Relaxed surfaces of Ga4Sb3As (I-42m)

Miller indices refer to the conventional cell with roughly a = 6.1 Å, c = 12.2 Å. A slab's termination, or an adsorbate's site, needn't be the most stable one. Unless it was free, the lattice is the bulk crystal's, which may come from another functional.

A (102) slab with O added as an adsorbate (4 As, 16 Ga, 1 O and 12 Sb atoms), relaxed in r2SCAN+rVV10 with the first 16 atoms held:
33
Lattice="5.9907 0 0 0 16.9363 0 0 0 20.8149" pbc="T T F"
Sb 2.912 10.648 5.616
Sb 2.977 2.137 5.655
Sb 2.975 6.281 5.699
As 2.964 14.792 5.811
Ga 4.185 8.508 6.427
Ga 4.181 12.788 6.452
Ga 4.1 16.831 6.47
Ga 4.327 4.199 6.582
Ga 1.606 2.207 7.944
Ga 1.587 6.24 7.982
Ga 1.75 10.58 8.018
Ga 1.733 14.827 7.952
Sb 0.148 0.001 8.102
As 0.161 4.215 8.206
Sb 0.146 8.466 8.156
Sb 0.157 12.702 8.171
As 3.261 10.567 10.023
Sb 3.134 2.142 10.132
Sb 3.137 6.361 10.155
Ga 4.739 4.248 10.289
Ga 4.631 8.54 10.309
Sb 3.066 14.814 10.261
Ga 4.665 16.931 10.336
Ga 4.609 12.648 10.416
Ga 1.156 2.146 11.829
Ga 1.623 10.34 11.768
Ga 0.97 15.118 11.838
Ga 1.191 6.343 11.885
As 5.87 0.214 12.482
O 1.506 11.949 12.542
Sb 5.957 8.537 12.633
Sb 5.883 4.247 12.706
Sb 5.806 12.953 12.79

A (102) slab with O added as an adsorbate (4 As, 16 Ga, 1 O and 12 Sb atoms), relaxed in r2SCAN+rVV10 with the first 16 atoms held:
33
Lattice="5.9907 0 0 0 16.9363 0 0 0 20.8149" pbc="T T F"
Sb 2.912 10.648 5.616
Sb 2.977 2.137 5.655
Sb 2.975 6.281 5.699
As 2.964 14.792 5.811
Ga 4.185 8.508 6.427
Ga 4.181 12.788 6.452
Ga 4.1 16.831 6.47
Ga 4.327 4.199 6.582
Ga 1.606 2.207 7.944
Ga 1.587 6.24 7.982
Ga 1.75 10.58 8.018
Ga 1.733 14.827 7.952
Sb 0.148 0.001 8.102
As 0.161 4.215 8.206
Sb 0.146 8.466 8.156
Sb 0.157 12.702 8.171
Sb 3.274 2.137 10.06
As 3.135 10.566 10.094
Sb 3.138 6.339 10.155
Ga 4.794 4.271 10.276
Ga 4.576 8.56 10.323
Ga 4.556 12.586 10.349
Sb 3.065 14.781 10.256
Ga 4.73 16.845 10.404
Ga 1.304 10.506 11.694
Ga 0.957 14.646 11.823
Ga 1.51 2.41 11.919
Ga 1.182 6.31 11.868
O 1.325 0.725 12.522
Sb 5.945 8.477 12.62
As 5.84 16.649 12.614
Sb 5.876 4.233 12.73
Sb 5.867 12.449 12.665

A (102) slab with O added as an adsorbate (4 As, 16 Ga, 1 O and 12 Sb atoms), relaxed in r2SCAN+rVV10 with the first 16 atoms held:
33
Lattice="5.9907 0 0 0 16.9363 0 0 0 20.8149" pbc="T T F"
Sb 2.912 10.648 5.616
Sb 2.977 2.137 5.655
Sb 2.975 6.281 5.699
As 2.964 14.792 5.811
Ga 4.185 8.508 6.427
Ga 4.181 12.788 6.452
Ga 4.1 16.831 6.47
Ga 4.327 4.199 6.582
Ga 1.606 2.207 7.944
Ga 1.587 6.24 7.982
Ga 1.75 10.58 8.018
Ga 1.733 14.827 7.952
Sb 0.148 0.001 8.102
As 0.161 4.215 8.206
Sb 0.146 8.466 8.156
Sb 0.157 12.702 8.171
Sb 3.116 2.103 10.157
Sb 3.156 6.361 10.161
As 3.214 10.617 10.161
Sb 3.001 14.849 10.222
Ga 4.724 4.222 10.294
Ga 4.524 12.754 10.259
Ga 4.634 8.576 10.353
Ga 4.681 16.905 10.351
O 5.695 13.343 11.614
Ga 1.128 1.899 11.871
Ga 1.195 6.214 11.873
Ga 1.566 10.512 11.973
Ga 1.059 14.779 12.005
As 5.846 16.858 12.506
Sb 0.034 8.455 12.63
Sb 5.898 4.088 12.69
Sb 0.534 12.573 13.363

A (102) slab with S added as an adsorbate (4 As, 16 Ga, 1 S and 12 Sb atoms), relaxed in r2SCAN+rVV10 with the first 16 atoms held:
33
Lattice="5.9907 0 0 0 16.9363 0 0 0 20.8149" pbc="T T F"
Sb 2.912 10.648 5.616
Sb 2.977 2.137 5.655
Sb 2.975 6.281 5.699
As 2.964 14.792 5.811
Ga 4.185 8.508 6.427
Ga 4.181 12.788 6.452
Ga 4.1 16.831 6.47
Ga 4.327 4.199 6.582
Ga 1.606 2.207 7.944
Ga 1.587 6.24 7.982
Ga 1.75 10.58 8.018
Ga 1.733 14.827 7.952
Sb 0.148 0.001 8.102
As 0.161 4.215 8.206
Sb 0.146 8.466 8.156
Sb 0.157 12.702 8.171
As 3.214 10.567 10.039
Sb 3.137 2.135 10.133
Sb 3.127 6.36 10.159
Ga 4.736 4.247 10.291
Ga 4.608 8.546 10.302
Sb 3.092 14.776 10.271
Ga 4.668 16.921 10.347
Ga 4.647 12.582 10.409
Ga 1.154 2.173 11.827
Ga 0.97 15.12 11.817
Ga 1.169 6.391 11.88
Ga 1.675 10.399 11.895
As 5.889 0.227 12.479
Sb 5.933 8.591 12.62
Sb 5.883 4.276 12.705
Sb 5.668 13.06 12.862
S 1.937 12.124 13.254

A (102) slab with S added as an adsorbate (4 As, 16 Ga, 1 S and 12 Sb atoms), relaxed in r2SCAN+rVV10 with the first 16 atoms held:
33
Lattice="5.9907 0 0 0 16.9363 0 0 0 20.8149" pbc="T T F"
Sb 2.912 10.648 5.616
Sb 2.977 2.137 5.655
Sb 2.975 6.281 5.699
As 2.964 14.792 5.811
Ga 4.185 8.508 6.427
Ga 4.181 12.788 6.452
Ga 4.1 16.831 6.47
Ga 4.327 4.199 6.582
Ga 1.606 2.207 7.944
Ga 1.587 6.24 7.982
Ga 1.75 10.58 8.018
Ga 1.733 14.827 7.952
Sb 0.148 0.001 8.102
As 0.161 4.215 8.206
Sb 0.146 8.466 8.156
Sb 0.157 12.702 8.171
Sb 3.213 2.144 10.08
As 3.142 10.574 10.095
Sb 3.13 6.337 10.156
Ga 4.777 4.265 10.273
Ga 4.573 8.56 10.322
Sb 3.095 14.826 10.259
Ga 4.563 12.6 10.37
Ga 4.764 16.934 10.394
Ga 1.313 10.465 11.698
Ga 0.962 14.632 11.799
Ga 1.154 6.247 11.85
Ga 1.571 2.307 12.084
Sb 5.948 8.432 12.612
Sb 5.866 4.155 12.713
Sb 5.902 12.425 12.671
As 5.656 16.497 12.672
S 1.663 0.457 13.312

A (102) slab (4 As, 16 Ga and 12 Sb atoms), relaxed in r2SCAN+rVV10 with the first 16 atoms held:
32
Lattice="5.9907 0 0 0 16.9363 0 0 0 20.8149" pbc="T T F"
Sb 2.912 10.648 5.616
Sb 2.977 2.137 5.655
Sb 2.975 6.281 5.699
As 2.964 14.792 5.811
Ga 4.185 8.508 6.427
Ga 4.181 12.788 6.452
Ga 4.1 16.831 6.47
Ga 4.327 4.199 6.582
Ga 1.606 2.207 7.944
Ga 1.587 6.24 7.982
Ga 1.75 10.58 8.018
Ga 1.733 14.827 7.952
Sb 0.148 0.001 8.102
As 0.161 4.215 8.206
Sb 0.146 8.466 8.156
Sb 0.157 12.702 8.171
Sb 3.156 2.106 10.142
As 3.151 10.597 10.112
Sb 3.144 6.35 10.156
Sb 3.146 14.803 10.21
Ga 4.741 4.232 10.294
Ga 4.581 8.575 10.328
Ga 4.604 12.601 10.37
Ga 4.725 16.915 10.357
Ga 1.322 10.614 11.737
Ga 1.109 14.918 11.84
Ga 1.186 2.022 11.857
Ga 1.191 6.301 11.882
As 5.961 0.018 12.492
Sb 5.972 8.524 12.608
Sb 5.911 4.163 12.693
Sb 5.973 12.685 12.661
